Relaxed structures from a DFT study of Te on C's site at the coherent twin boundary on (111) in C (Fd-3m)

They can include metastable forms and reference structures, such as a clean host or a free molecule. Learned potentials proposed many of the starting structures, and made any amorphous part.

A guest at one site (C431Te), relaxed in r2SCAN:
432
Lattice="7.5515 -4.3599 0 0 8.7197 0 0 0 37.0507" pbc="T T T"
Te 7.39 4.266 1.381
C 6.264 -2.137 1.524
C 2.557 -0.019 1.523
C 5.013 -0.017 1.529
C 7.534 0.005 1.522
C 1.264 2.222 1.523
C 3.743 2.16 1.534
C 2.493 4.348 1.529
C 1.282 6.492 1.524
C 3.772 6.52 1.522
C 6.189 2.107 1.595
C 4.921 4.304 1.595
C 3.789 -0.751 2.039
C 6.257 -0.705 2.039
C 2.496 1.44 2.047
C 1.245 3.655 2.039
C 2.519 5.769 2.039
C 7.54 -2.691 2.126
C 4.967 1.392 2.071
C 7.52 1.44 2.064
C 3.69 3.604 2.071
C 5.008 5.791 2.064
C 1.441 7.873 2.126
C 5.918 3.416 2.304
C 7.519 -2.888 3.637
C 3.75 -0.752 3.607
C 6.257 -0.738 3.606
C 2.484 1.433 3.606
C 4.975 1.413 3.635
C 7.518 1.429 3.611
C 1.225 3.622 3.607
C 3.712 3.601 3.635
C 2.49 5.786 3.606
C 4.997 5.794 3.611
C 1.26 7.954 3.637
C 6.181 3.567 3.715
C 5.002 -1.473 4.123
C 7.514 -1.452 4.147
C 1.23 0.709 4.12
C 3.733 0.694 4.135
C 6.25 0.703 4.13
C 2.469 2.884 4.135
C 7.509 2.87 4.14
C 1.226 5.066 4.123
C 3.735 5.059 4.13
C 6.241 5.066 4.14
C 2.501 7.232 4.147
C 4.95 2.857 4.213
C 4.999 -1.475 5.669
C 7.514 -1.463 5.679
C 1.222 0.704 5.667
C 3.731 0.698 5.678
C 6.254 0.704 5.672
C 2.471 2.88 5.678
C 4.967 2.866 5.715
C 7.516 2.879 5.676
C 1.224 5.065 5.669
C 3.738 5.063 5.672
C 6.252 5.068 5.676
C 2.491 7.237 5.679
C 6.256 -2.198 6.186
C 2.48 -0.026 6.187
C 4.996 -0.023 6.185
C 7.515 -0.017 6.188
C 3.722 2.148 6.209
C 1.218 2.159 6.187
C 6.25 2.153 6.194
C 2.479 4.337 6.185
C 4.99 4.335 6.194
C 7.515 4.337 6.18
C 1.225 6.515 6.186
C 3.744 6.515 6.188
C 6.259 -2.199 7.722
C 2.481 -0.022 7.723
C 5 -0.021 7.722
C 7.518 -0.018 7.723
C 1.222 2.158 7.723
C 3.732 2.153 7.733
C 6.259 2.157 7.725
C 2.483 4.339 7.722
C 4.999 4.34 7.725
C 7.518 4.339 7.719
C 1.226 6.518 7.722
C 3.745 6.518 7.723
C 7.518 -2.926 8.237
C 3.743 -0.748 8.238
C 6.26 -0.745 8.238
C 2.479 1.43 8.245
C 4.999 1.431 8.241
C 7.52 1.433 8.24
C 1.225 3.613 8.238
C 3.74 3.612 8.241
C 6.26 3.613 8.237
C 2.486 5.793 8.238
C 5.002 5.794 8.24
C 1.225 7.972 8.237
C 7.523 -2.924 9.798
C 3.748 -0.744 9.798
C 6.265 -0.743 9.798
C 2.487 1.434 9.802
C 5.006 1.435 9.8
C 7.524 1.436 9.799
C 1.231 3.616 9.798
C 3.747 3.616 9.8
C 6.265 3.616 9.798
C 2.49 5.796 9.798
C 5.007 5.796 9.799
C 1.23 7.975 9.798
C 6.266 -2.196 10.314
C 2.49 -0.017 10.315
C 5.008 -0.017 10.314
C 7.525 -0.016 10.314
C 1.231 2.163 10.315
C 3.748 2.163 10.315
C 6.266 2.163 10.314
C 2.49 4.343 10.314
C 5.008 4.343 10.314
C 7.525 4.343 10.313
C 1.232 6.523 10.314
C 3.749 6.523 10.314
C 6.271 -2.194 11.848
C 2.495 -0.014 11.849
C 5.012 -0.014 11.849
C 7.53 -0.014 11.848
C 1.236 2.166 11.849
C 3.754 2.166 11.849
C 6.271 2.166 11.848
C 2.495 4.346 11.849
C 5.013 4.346 11.848
C 7.53 4.346 11.848
C 1.237 6.526 11.848
C 3.754 6.526 11.848
C 5.014 -1.466 12.36
C 7.531 -1.466 12.361
C 1.238 0.714 12.36
C 3.755 0.713 12.36
C 6.272 0.714 12.36
C 2.496 2.894 12.36
C 5.014 2.894 12.36
C 7.531 2.894 12.36
C 1.238 5.074 12.36
C 3.755 5.074 12.36
C 6.272 5.074 12.36
C 2.497 7.253 12.361
C 5.019 -1.464 13.896
C 7.536 -1.463 13.896
C 1.243 0.716 13.896
C 3.76 0.716 13.896
C 6.277 0.716 13.896
C 2.501 2.896 13.896
C 5.019 2.896 13.896
C 7.536 2.896 13.896
C 1.243 5.076 13.896
C 3.76 5.076 13.896
C 6.277 5.076 13.896
C 2.501 7.256 13.896
C 7.537 -2.916 14.407
C 3.761 -0.736 14.407
C 6.279 -0.736 14.407
C 2.503 1.444 14.407
C 5.02 1.444 14.407
C 7.537 1.444 14.407
C 1.244 3.624 14.407
C 3.761 3.624 14.407
C 6.279 3.624 14.407
C 2.503 5.804 14.407
C 5.02 5.804 14.407
C 1.244 7.984 14.407
C 7.542 -2.913 15.943
C 3.766 -0.733 15.943
C 6.283 -0.733 15.943
C 2.508 1.447 15.943
C 5.025 1.447 15.943
C 7.542 1.447 15.943
C 1.249 3.627 15.943
C 3.766 3.627 15.943
C 6.283 3.627 15.943
C 2.508 5.806 15.943
C 5.025 5.806 15.943
C 1.249 7.986 15.943
C 6.285 -2.186 16.455
C 2.509 -0.006 16.455
C 5.026 -0.006 16.455
C 7.543 -0.006 16.455
C 1.25 2.174 16.455
C 3.768 2.174 16.455
C 6.285 2.174 16.455
C 2.509 4.354 16.455
C 5.026 4.354 16.455
C 7.543 4.354 16.455
C 1.25 6.534 16.455
C 3.768 6.534 16.455
C 6.29 -2.183 17.99
C 2.514 -0.003 17.99
C 5.031 -0.003 17.99
C 7.548 -0.003 17.99
C 1.255 2.177 17.99
C 3.772 2.177 17.99
C 6.29 2.177 17.99
C 2.514 4.357 17.99
C 5.031 4.357 17.99
C 7.548 4.357 17.99
C 1.255 6.537 17.99
C 3.772 6.537 17.99
C 5.032 -1.456 18.502
C 7.55 -1.456 18.502
C 1.257 0.724 18.502
C 3.774 0.724 18.502
C 6.291 0.724 18.502
C 2.515 2.904 18.502
C 5.032 2.904 18.502
C 7.55 2.904 18.502
C 1.257 5.084 18.502
C 3.774 5.084 18.502
C 6.291 5.084 18.502
C 2.515 7.264 18.502
C 6.296 -3.633 20.038
C 2.52 -1.453 20.038
C 5.037 -1.453 20.038
C 1.261 0.727 20.038
C 3.779 0.727 20.038
C 6.296 0.727 20.038
C 0.003 2.907 20.038
C 2.52 2.907 20.038
C 5.037 2.907 20.038
C 1.261 5.087 20.038
C 3.779 5.087 20.038
C 0.003 7.267 20.038
C 5.039 -2.905 20.549
C 1.263 -0.725 20.549
C 3.78 -0.725 20.549
C 6.297 -0.725 20.549
C 0.004 1.455 20.549
C 2.521 1.455 20.549
C 5.039 1.455 20.549
C 1.263 3.635 20.549
C 3.78 3.635 20.549
C 6.297 3.635 20.549
C 0.004 5.814 20.549
C 2.521 5.814 20.549
C 5.043 -2.902 22.085
C 1.268 -0.723 22.085
C 3.785 -0.723 22.085
C 6.302 -0.723 22.085
C 0.009 1.457 22.085
C 2.526 1.457 22.085
C 5.043 1.457 22.085
C 1.268 3.637 22.085
C 3.785 3.637 22.085
C 6.302 3.637 22.085
C 0.009 5.817 22.085
C 2.526 5.817 22.085
C 3.786 -2.175 22.596
C 6.303 -2.175 22.596
C 0.01 0.005 22.596
C 2.528 0.005 22.596
C 5.045 0.005 22.596
C 1.269 2.185 22.596
C 3.786 2.185 22.596
C 6.303 2.185 22.596
C 0.01 4.365 22.596
C 2.528 4.365 22.596
C 5.045 4.365 22.596
C 1.269 6.545 22.596
C 3.791 -2.172 24.132
C 6.308 -2.172 24.132
C 0.015 0.008 24.132
C 2.532 0.008 24.132
C 5.05 0.008 24.132
C 1.274 2.188 24.132
C 3.791 2.188 24.132
C 6.308 2.188 24.132
C 0.015 4.367 24.132
C 2.532 4.368 24.132
C 5.05 4.368 24.132
C 1.274 6.547 24.132
C 6.31 -3.625 24.644
C 2.534 -1.445 24.644
C 5.051 -1.445 24.644
C 1.275 0.735 24.644
C 3.792 0.735 24.644
C 6.31 0.735 24.644
C 0.017 2.915 24.644
C 2.534 2.915 24.644
C 5.051 2.915 24.644
C 1.275 5.095 24.644
C 3.792 5.095 24.644
C 0.017 7.275 24.644
C 6.314 -3.622 26.178
C 2.538 -1.442 26.178
C 5.056 -1.442 26.178
C 1.28 0.738 26.178
C 3.797 0.738 26.178
C 6.314 0.738 26.178
C 0.021 2.918 26.178
C 2.539 2.918 26.178
C 5.056 2.918 26.178
C 1.28 5.098 26.178
C 3.797 5.098 26.178
C 0.021 7.278 26.178
C 5.057 -2.894 26.694
C 1.281 -0.715 26.693
C 3.799 -0.715 26.693
C 6.316 -0.715 26.693
C 0.023 1.465 26.693
C 2.54 1.465 26.693
C 5.058 1.465 26.693
C 1.281 3.645 26.693
C 3.799 3.646 26.693
C 6.316 3.645 26.693
C 0.023 5.825 26.694
C 2.54 5.825 26.693
C 5.062 -2.891 28.254
C 1.287 -0.712 28.253
C 3.804 -0.711 28.253
C 6.321 -0.712 28.253
C 0.028 1.468 28.253
C 2.546 1.469 28.253
C 5.063 1.469 28.252
C 1.287 3.648 28.253
C 3.805 3.649 28.252
C 6.322 3.649 28.253
C 0.028 5.828 28.254
C 2.545 5.828 28.253
C 6.322 -3.617 28.769
C 2.546 -1.437 28.768
C 5.063 -1.437 28.769
C 1.289 0.743 28.768
C 3.807 0.743 28.768
C 6.322 0.742 28.769
C 0.029 2.922 28.768
C 2.548 2.924 28.768
C 5.065 2.923 28.767
C 1.288 5.101 28.769
C 3.805 5.103 28.769
C 0.03 7.282 28.769
C 6.326 -3.614 30.304
C 2.551 -1.435 30.301
C 5.067 -1.434 30.304
C 1.294 0.746 30.302
C 3.812 0.747 30.302
C 6.327 0.744 30.304
C 0.034 2.925 30.301
C 2.554 2.927 30.302
C 5.07 2.926 30.3
C 1.293 5.103 30.304
C 3.808 5.106 30.304
C 0.034 7.284 30.304
C 3.807 -2.159 30.815
C 6.326 -2.159 30.815
C 0.036 0.019 30.815
C 2.556 0.02 30.811
C 5.07 0.02 30.818
C 1.297 2.202 30.811
C 3.817 2.203 30.812
C 6.328 2.197 30.815
C 0.035 4.375 30.815
C 2.553 4.379 30.818
C 5.068 4.38 30.815
C 1.295 6.556 30.815
C 0.041 0.023 32.349
C 2.564 0.025 32.343
C 1.304 2.206 32.343
C 3.823 2.206 32.346
C 3.81 -2.157 32.351
C 6.329 -2.155 32.35
C 5.073 0.022 32.359
C 6.331 2.197 32.351
C 0.038 4.376 32.351
C 2.557 4.381 32.359
C 5.069 4.383 32.351
C 1.299 6.556 32.35
C 1.309 -0.706 32.85
C 0.044 1.485 32.85
C 2.575 1.486 32.845
C 5.062 -2.879 32.857
C 3.816 -0.704 32.869
C 6.33 -0.704 32.872
C 5.076 1.476 32.872
C 1.299 3.655 32.869
C 3.817 3.656 32.872
C 6.328 3.652 32.858
C 0.039 5.822 32.857
C 2.556 5.832 32.872
C 5.06 -2.875 34.387
C 1.318 -0.704 34.372
C 3.817 -0.703 34.415
C 6.329 -0.702 34.42
C 0.05 1.492 34.372
C 2.586 1.492 34.369
C 5.078 1.476 34.422
C 1.3 3.655 34.415
C 3.818 3.657 34.422
C 6.329 3.653 34.386
C 0.041 5.818 34.387
C 2.558 5.831 34.42
C 1.355 0.781 34.845
C 6.314 -3.591 34.856
C 2.561 -1.434 34.923
C 5.068 -1.431 34.93
C 3.82 0.751 34.927
C 6.331 0.751 34.938
C 0.039 2.933 34.923
C 2.561 2.931 34.927
C 5.075 2.929 34.939
C 1.296 5.103 34.93
C 3.817 5.106 34.938
C 0.049 7.262 34.856
C 6.331 -3.596 36.353
C 1.35 0.778 36.354
C 0.053 7.279 36.353
C 2.554 -1.443 36.48
C 5.063 -1.439 36.486
C 0.111 0.063 36.517
C 3.81 0.742 36.487
C 6.324 0.755 36.501
C 0.029 2.932 36.48
C 2.548 2.927 36.487
C 5.065 2.923 36.503
C 1.286 5.102 36.486
C 3.817 5.097 36.501
C 3.806 -2.177 37.011
C 6.324 -2.161 36.984
C 2.554 0.008 36.984
C 5.057 0.015 37.013
C 1.285 2.206 36.984
C 3.794 2.189 37.019
C 6.315 2.229 37.029
C 0.018 4.383 37.011
C 2.543 4.37 37.013
C 5.089 4.353 37.029
C 1.291 6.556 36.984

A guest at one site (C431Te), relaxed in r2SCAN:
432
Lattice="7.5515 -4.3599 0 0 8.7197 0 0 0 37.0507" pbc="T T T"
C 3.762 -2.172 1.525
C 6.271 -2.169 1.529
C 2.538 0.014 1.529
C 5.035 0 1.526
C 1.281 2.19 1.529
C 3.79 2.188 1.525
C 6.295 2.155 1.529
C 0 4.343 1.525
C 2.518 4.36 1.526
C 5.014 4.374 1.529
C 1.257 6.515 1.529
C 0 0 1.706
C 5.022 -2.899 2.044
C 3.778 -0.724 2.047
C 6.29 -0.726 2.047
C 2.53 1.461 2.044
C 5.036 1.45 2.047
C 1.262 3.634 2.047
C 3.774 3.636 2.047
C 0 5.799 2.044
C 2.516 5.81 2.047
C 1.278 -0.738 2.071
C 0 1.475 2.071
C 6.274 3.622 2.071
C 5.03 -2.904 3.588
C 1.276 -0.737 3.603
C 3.778 -0.727 3.59
C 6.292 -0.725 3.59
C 0 1.473 3.603
C 2.523 1.456 3.588
C 5.034 1.451 3.59
C 1.26 3.635 3.59
C 3.774 3.633 3.59
C 6.276 3.623 3.603
C 0 5.807 3.588
C 2.519 5.811 3.59
C 6.289 -3.631 4.103
C 2.525 -1.458 4.112
C 5.034 -1.452 4.104
C 1.264 0.729 4.103
C 3.777 0.726 4.104
C 6.292 0.726 4.104
C 0 2.915 4.112
C 2.518 2.908 4.104
C 5.027 2.902 4.112
C 1.26 5.086 4.104
C 3.775 5.086 4.104
C 0 7.261 4.103
C 6.292 -3.632 5.643
C 2.521 -1.456 5.648
C 5.035 -1.453 5.644
C 1.26 0.727 5.643
C 3.776 0.726 5.644
C 6.293 0.727 5.644
C 0 2.911 5.648
C 2.517 2.907 5.644
C 5.031 2.904 5.648
C 1.259 5.086 5.644
C 3.776 5.086 5.644
C 0 7.265 5.643
C 3.778 -2.181 6.16
C 6.293 -2.179 6.158
C 0 0 6.154
C 2.519 0 6.158
C 5.035 0 6.157
C 1.259 2.181 6.158
C 3.775 2.179 6.16
C 6.292 2.179 6.158
C 0 4.362 6.16
C 2.518 4.36 6.157
C 5.034 4.359 6.158
C 1.26 6.539 6.158
C 3.777 -2.181 7.696
C 6.293 -2.18 7.695
C 0 0 7.694
C 2.518 0 7.695
C 5.035 0 7.695
C 1.259 2.18 7.695
C 3.775 2.179 7.696
C 6.293 2.18 7.695
C 0 4.361 7.696
C 2.518 4.36 7.695
C 5.035 4.36 7.695
C 1.259 6.54 7.695
C 5.035 -2.907 8.213
C 1.259 -0.727 8.211
C 3.776 -0.727 8.212
C 6.293 -0.726 8.212
C 0 1.453 8.211
C 2.517 1.453 8.213
C 5.034 1.453 8.212
C 1.259 3.633 8.212
C 3.776 3.633 8.212
C 6.293 3.633 8.211
C 0 5.813 8.213
C 2.518 5.813 8.212
C 5.035 -2.907 9.775
C 1.259 -0.727 9.775
C 3.776 -0.727 9.775
C 6.293 -0.727 9.775
C 0 1.453 9.775
C 2.517 1.453 9.775
C 5.035 1.453 9.775
C 1.259 3.633 9.775
C 3.776 3.633 9.775
C 6.293 3.633 9.775
C 0 5.813 9.775
C 2.518 5.813 9.775
C 3.776 -2.18 10.291
C 6.293 -2.18 10.291
C 0 0 10.291
C 2.517 0 10.291
C 5.035 0 10.291
C 1.259 2.18 10.291
C 3.776 2.18 10.291
C 6.293 2.18 10.291
C 0 4.36 10.291
C 2.518 4.36 10.291
C 5.035 4.36 10.291
C 1.259 6.54 10.291
C 3.776 -2.18 11.829
C 6.293 -2.18 11.829
C 0 0 11.829
C 2.518 0 11.829
C 5.035 0 11.829
C 1.259 2.18 11.829
C 3.776 2.18 11.829
C 6.293 2.18 11.829
C 0 4.36 11.829
C 2.518 4.36 11.829
C 5.035 4.36 11.829
C 1.259 6.54 11.829
C 6.293 -3.633 12.342
C 2.518 -1.453 12.342
C 5.035 -1.453 12.342
C 1.259 0.727 12.342
C 3.776 0.727 12.342
C 6.293 0.727 12.342
C 0 2.907 12.342
C 2.518 2.907 12.342
C 5.035 2.907 12.342
C 1.259 5.087 12.342
C 3.776 5.086 12.342
C 0 7.266 12.342
C 6.293 -3.633 13.881
C 2.518 -1.453 13.881
C 5.035 -1.453 13.881
C 1.259 0.727 13.881
C 3.776 0.727 13.881
C 6.293 0.727 13.881
C 0 2.907 13.881
C 2.518 2.907 13.881
C 5.035 2.907 13.881
C 1.259 5.087 13.881
C 3.776 5.086 13.881
C 0 7.266 13.881
C 5.035 -2.907 14.394
C 1.259 -0.727 14.394
C 3.776 -0.727 14.394
C 6.293 -0.727 14.394
C 0 1.453 14.394
C 2.518 1.453 14.394
C 5.035 1.453 14.394
C 1.259 3.633 14.394
C 3.776 3.633 14.394
C 6.293 3.633 14.394
C 0 5.813 14.394
C 2.518 5.813 14.394
C 5.035 -2.907 15.933
C 1.259 -0.727 15.933
C 3.776 -0.727 15.933
C 6.293 -0.727 15.933
C 0 1.453 15.933
C 2.518 1.453 15.933
C 5.035 1.453 15.933
C 1.259 3.633 15.933
C 3.776 3.633 15.933
C 6.293 3.633 15.933
C 0 5.813 15.933
C 2.518 5.813 15.933
C 3.776 -2.18 16.445
C 6.293 -2.18 16.445
C 0 0 16.445
C 2.518 0 16.445
C 5.035 0 16.445
C 1.259 2.18 16.445
C 3.776 2.18 16.445
C 6.293 2.18 16.445
C 0 4.36 16.445
C 2.518 4.36 16.445
C 5.035 4.36 16.445
C 1.259 6.54 16.445
C 3.776 -2.18 17.984
C 6.293 -2.18 17.984
C 0 0 17.984
C 2.518 0 17.984
C 5.035 0 17.984
C 1.259 2.18 17.984
C 3.776 2.18 17.984
C 6.293 2.18 17.984
C 0 4.36 17.984
C 2.518 4.36 17.984
C 5.035 4.36 17.984
C 1.259 6.54 17.984
C 6.293 -3.633 18.497
C 2.518 -1.453 18.497
C 5.035 -1.453 18.497
C 1.259 0.727 18.497
C 3.776 0.727 18.497
C 6.293 0.727 18.497
C 0 2.907 18.497
C 2.518 2.907 18.497
C 5.035 2.907 18.497
C 1.259 5.087 18.497
C 3.776 5.087 18.497
C 0 7.266 18.497
C 6.293 -3.633 20.036
C 2.518 -1.453 20.036
C 5.035 -1.453 20.036
C 1.259 0.727 20.036
C 3.776 0.727 20.036
C 6.293 0.727 20.036
C 0 2.907 20.036
C 2.518 2.907 20.036
C 5.035 2.907 20.036
C 1.259 5.087 20.036
C 3.776 5.087 20.036
C 0 7.266 20.036
C 5.035 -2.907 20.549
C 1.259 -0.727 20.549
C 3.776 -0.727 20.549
C 6.293 -0.727 20.549
C 0 1.453 20.549
C 2.518 1.453 20.549
C 5.035 1.453 20.549
C 1.259 3.633 20.549
C 3.776 3.633 20.549
C 6.293 3.633 20.549
C 0 5.813 20.549
C 2.518 5.813 20.549
C 5.035 -2.907 22.088
C 1.259 -0.727 22.088
C 3.776 -0.727 22.088
C 6.293 -0.727 22.088
C 0 1.453 22.088
C 2.518 1.453 22.088
C 5.035 1.453 22.088
C 1.259 3.633 22.088
C 3.776 3.633 22.088
C 6.293 3.633 22.088
C 0 5.813 22.088
C 2.518 5.813 22.088
C 3.776 -2.18 22.601
C 6.293 -2.18 22.601
C 0 0 22.601
C 2.518 0 22.601
C 5.035 0 22.601
C 1.259 2.18 22.601
C 3.776 2.18 22.601
C 6.293 2.18 22.601
C 0 4.36 22.601
C 2.518 4.36 22.601
C 5.035 4.36 22.601
C 1.259 6.54 22.601
C 3.776 -2.18 24.14
C 6.293 -2.18 24.14
C 0 0 24.14
C 2.518 0 24.14
C 5.035 0 24.14
C 1.259 2.18 24.14
C 3.776 2.18 24.14
C 6.293 2.18 24.14
C 0 4.36 24.14
C 2.518 4.36 24.14
C 5.035 4.36 24.14
C 1.259 6.54 24.14
C 6.293 -3.633 24.653
C 2.518 -1.453 24.653
C 5.035 -1.453 24.653
C 1.259 0.727 24.653
C 3.776 0.727 24.653
C 6.293 0.727 24.653
C 0 2.907 24.653
C 2.518 2.907 24.653
C 5.035 2.907 24.653
C 1.259 5.087 24.653
C 3.776 5.087 24.653
C 0 7.266 24.653
C 6.293 -3.633 26.19
C 2.517 -1.453 26.19
C 5.035 -1.453 26.19
C 1.259 0.727 26.19
C 3.776 0.727 26.19
C 6.293 0.727 26.19
C 0 2.906 26.19
C 2.518 2.907 26.19
C 5.035 2.907 26.19
C 1.259 5.087 26.19
C 3.776 5.087 26.19
C 0 7.267 26.19
C 5.035 -2.907 26.707
C 1.259 -0.726 26.707
C 3.776 -0.727 26.707
C 6.293 -0.727 26.707
C 0 1.453 26.707
C 2.517 1.453 26.707
C 5.035 1.453 26.707
C 1.259 3.633 26.707
C 3.776 3.633 26.707
C 6.294 3.633 26.707
C 0 5.813 26.707
C 2.518 5.813 26.707
C 5.035 -2.907 28.271
C 1.258 -0.726 28.27
C 3.776 -0.726 28.27
C 6.293 -0.727 28.27
C 0 1.453 28.27
C 2.517 1.453 28.271
C 5.035 1.454 28.27
C 1.259 3.633 28.27
C 3.777 3.633 28.27
C 6.294 3.634 28.27
C 0 5.813 28.271
C 2.517 5.813 28.27
C 6.294 -3.633 28.787
C 2.516 -1.452 28.785
C 5.035 -1.453 28.786
C 1.258 0.726 28.787
C 3.776 0.727 28.786
C 6.293 0.727 28.786
C 0 2.905 28.785
C 2.518 2.907 28.786
C 5.036 2.907 28.785
C 1.259 5.086 28.786
C 3.776 5.087 28.786
C 0 7.267 28.787
C 6.294 -3.633 30.327
C 2.515 -1.452 30.321
C 5.034 -1.453 30.324
C 1.259 0.726 30.327
C 3.777 0.728 30.324
C 6.294 0.725 30.324
C 0 2.904 30.321
C 2.519 2.907 30.324
C 5.037 2.908 30.321
C 1.259 5.085 30.324
C 3.775 5.087 30.324
C 0 7.267 30.327
C 3.77 -2.176 30.832
C 6.293 -2.181 30.838
C 0 0 30.844
C 2.517 0.001 30.838
C 5.035 0 30.838
C 1.259 2.179 30.838
C 3.782 2.183 30.832
C 6.294 2.18 30.838
C 0 4.353 30.832
C 2.518 4.36 30.838
C 5.035 4.36 30.838
C 1.258 6.54 30.838
C 3.766 -2.174 32.366
C 6.289 -2.18 32.378
C 0 0 32.391
C 2.519 0.004 32.378
C 5.035 0 32.378
C 1.263 2.18 32.378
C 3.787 2.186 32.366
C 6.296 2.177 32.378
C 0 4.348 32.366
C 2.518 4.36 32.378
C 5.033 4.364 32.378
C 1.257 6.537 32.378
C 5.014 -2.894 32.874
C 1.26 -0.727 32.9
C 3.772 -0.722 32.89
C 6.291 -0.732 32.89
C 0 1.454 32.9
C 2.539 1.465 32.874
C 5.041 1.454 32.89
C 1.261 3.628 32.89
C 3.78 3.638 32.89
C 6.293 3.633 32.9
C 0 5.789 32.874
C 2.512 5.814 32.89
C 4.981 -2.875 34.395
C 3.773 -0.715 34.434
C 6.285 -0.735 34.434
C 2.571 1.484 34.395
C 5.047 1.451 34.434
C 1.267 3.624 34.434
C 3.78 3.645 34.434
C 0.001 5.751 34.395
C 2.506 5.81 34.434
C 1.268 -0.732 34.455
C 0 1.464 34.455
C 6.284 3.628 34.455
C 6.212 -3.586 34.924
C 5.012 -1.438 34.944
C 3.801 0.739 34.944
C 6.292 0.699 34.944
C 1.34 0.773 34.924
C 2.541 2.922 34.944
C 1.261 5.059 34.944
C 3.752 5.099 34.944
C 0.001 7.173 34.924
C 2.517 -1.453 34.957
C 0 2.906 34.957
C 5.035 2.907 34.957
C 5.924 -3.419 36.448
C 1.628 0.94 36.448
C 0.001 6.839 36.448
C 2.509 -1.448 36.5
C 4.986 -1.401 36.507
C 3.845 0.743 36.507
C 6.273 0.659 36.507
C 0.001 2.897 36.5
C 5.044 2.912 36.5
C 2.566 2.958 36.507
C 1.28 5.018 36.507
C 3.707 5.103 36.507
Te 0 -0.001 36.784
C 3.745 -2.162 37.023
C 6.203 -2.107 37.026
C 2.626 0.042 37.026
C 5.035 0 37.021
C 6.275 2.065 37.026
C 3.808 2.198 37.023
C 1.349 2.253 37.026
C 0 4.324 37.023
C 2.518 4.36 37.021
C 4.926 4.402 37.026
C 1.277 6.425 37.026
